Relaxed surfaces of InBiGaSb2Al (P3m1)

Miller indices refer to the conventional cell with roughly a = 4.5 Å, c = 11.0 Å. A slab's termination, or an adsorbate's site, needn't be the most stable one. Unless it was free, the lattice is the bulk crystal's, which may come from another functional.

A (11-20) slab (5 Al, 5 Bi, 5 Ga, 5 In and 10 Sb atoms), relaxed in r2SCAN:
30
Lattice="7.7847 0 0 0 11.0293 0 0 0 23.449" pbc="T T F"
Sb 1.185 9.986 6.816
Bi 3.822 3.005 6.955
Sb 6.459 6.516 7.137
In 3.577 0.184 7.637
Ga 6.22 3.981 7.814
Al 1.022 7.555 7.846
In 0.141 10.874 9.324
Ga 2.752 3.728 9.395
Sb 5.28 9.914 9.438
Bi 0.159 2.77 9.506
Sb 2.727 6.409 9.535
Al 5.315 7.236 9.462
Bi 3.973 2.846 11.724
Ga 6.59 3.724 11.724
Sb 6.58 6.415 11.724
Al 1.388 7.251 11.724
Sb 1.359 9.932 11.724
In 3.994 10.953 11.724
Bi 0.159 2.77 13.943
Sb 2.727 6.409 13.914
Al 5.315 7.236 13.987
Sb 5.28 9.914 14.01
Ga 2.752 3.728 14.054
In 0.141 10.874 14.125
Ga 6.22 3.981 15.635
Al 1.022 7.555 15.603
In 3.577 0.184 15.812
Sb 6.459 6.516 16.312
Bi 3.822 3.005 16.494
Sb 1.185 9.986 16.633

A (01-14) slab (5 Al, 5 Bi, 5 Ga, 5 In and 10 Sb atoms), relaxed in r2SCAN with the first 6 atoms held:
30
Lattice="4.4945 0 0 0 19.0801 0 0 0 23.6784" pbc="T T F"
Bi 0 8.027 11.73
Ga 2.247 9.615 11.733
Sb 0 14.334 11.804
Sb 0 1.512 11.948
In 2.247 3.17 11.852
Al 2.247 15.872 11.878
Bi 0 1.464 6.968
Sb 0 13.841 7.079
Sb 0 7.988 7.189
Ga 2.247 2.774 7.8
In 2.247 15.289 7.857
Al 2.247 9.219 7.98
Ga 0 6.506 9.415
In 0 0.031 9.525
Bi 2.247 4.899 9.495
Sb 2.247 11.273 9.636
Al 0 12.782 9.555
Sb 2.247 17.405 9.67
Bi 2.247 11.253 13.948
Ga 0 12.855 14.036
Sb 2.247 17.507 14.019
Al 0 19.028 14.146
Sb 2.247 4.776 14.202
In 0 6.49 14.269
Al 2.247 2.608 15.698
Ga 2.247 15.479 15.702
In 2.247 9.175 15.939
Sb 0 1.347 16.432
Bi 0 14.141 16.487
Sb 0 7.78 16.821

A (01-13) slab (5 Al, 5 Bi, 5 Ga, 5 In and 10 Sb atoms), relaxed in r2SCAN with the first 10 atoms held:
30
Lattice="4.4945 0 0 -2.2472 16.0623 0 0 0 27.0921" pbc="T T F"
Sb 0 8.224 11.556
Al 2.247 9.736 11.844
Sb 0 14.4 12.575
In 2.247 16.055 12.712
Bi 2.247 4.819 13.272
Ga 0 6.391 13.497
Sb 2.247 11.053 14.229
Al 0 12.566 14.517
Sb 0 1.167 15.248
In 2.247 2.823 15.385
Sb 0 8.331 6.883
Bi 0 15.084 7.691
In 2.247 9.623 7.841
Ga 0 0.186 8.722
Sb 2.247 5.368 8.755
Al 0 6.82 9.156
Sb 2.247 11.55 9.889
In 0 13.248 9.964
Bi 0 2.064 10.686
Ga 2.247 3.662 10.701
Bi 0 7.843 15.874
Ga 2.247 9.397 16.33
Sb 0 13.878 16.87
Al 2.247 15.365 17.176
In 0 5.57 17.588
Sb 2.247 4.021 18.119
Ga 0 11.705 18.345
Bi 2.247 10.272 18.949
Al 2.247 1.602 19.164
Sb 0 0.286 19.694

A (11-22) slab (5 Al, 5 Bi, 5 Ga, 5 In and 10 Sb atoms), relaxed in r2SCAN with the first 12 atoms held:
30
Lattice="7.7847 0 0 0 11.9099 0 0 0 24.4966" pbc="T T F"
Ga 2.595 1.834 10.385
Sb 1.297 8.396 10.632
In 3.892 9.356 11.023
Sb 2.595 4.306 11.392
Al 5.19 5.075 11.705
Bi 3.892 0.138 12.12
Ga 6.487 0.986 12.466
Sb 5.19 7.548 12.713
In 0 8.508 13.104
Sb 6.487 3.458 13.473
Al 1.297 4.227 13.786
Bi 0 11.2 14.201
Sb 2.782 5.273 7.321
Bi 3.506 2.39 7.761
Sb 4.762 9.323 8.23
Al 4.791 6.671 8.306
Ga 5.95 2.696 8.832
In 7.218 10.026 9.314
Sb 6.655 5.165 9.411
Al 1.48 5.893 9.598
Bi 7.725 0.945 9.983
Ga 2.695 0.229 14.622
Sb 1.245 6.673 14.83
In 3.82 7.7 15.279
Al 4.719 3.892 15.446
Sb 2.398 2.655 15.679
Ga 6.153 10.014 16.058
In 6.944 7.455 16.54
Bi 3.549 10.363 16.548
Sb 4.818 5.807 17.248
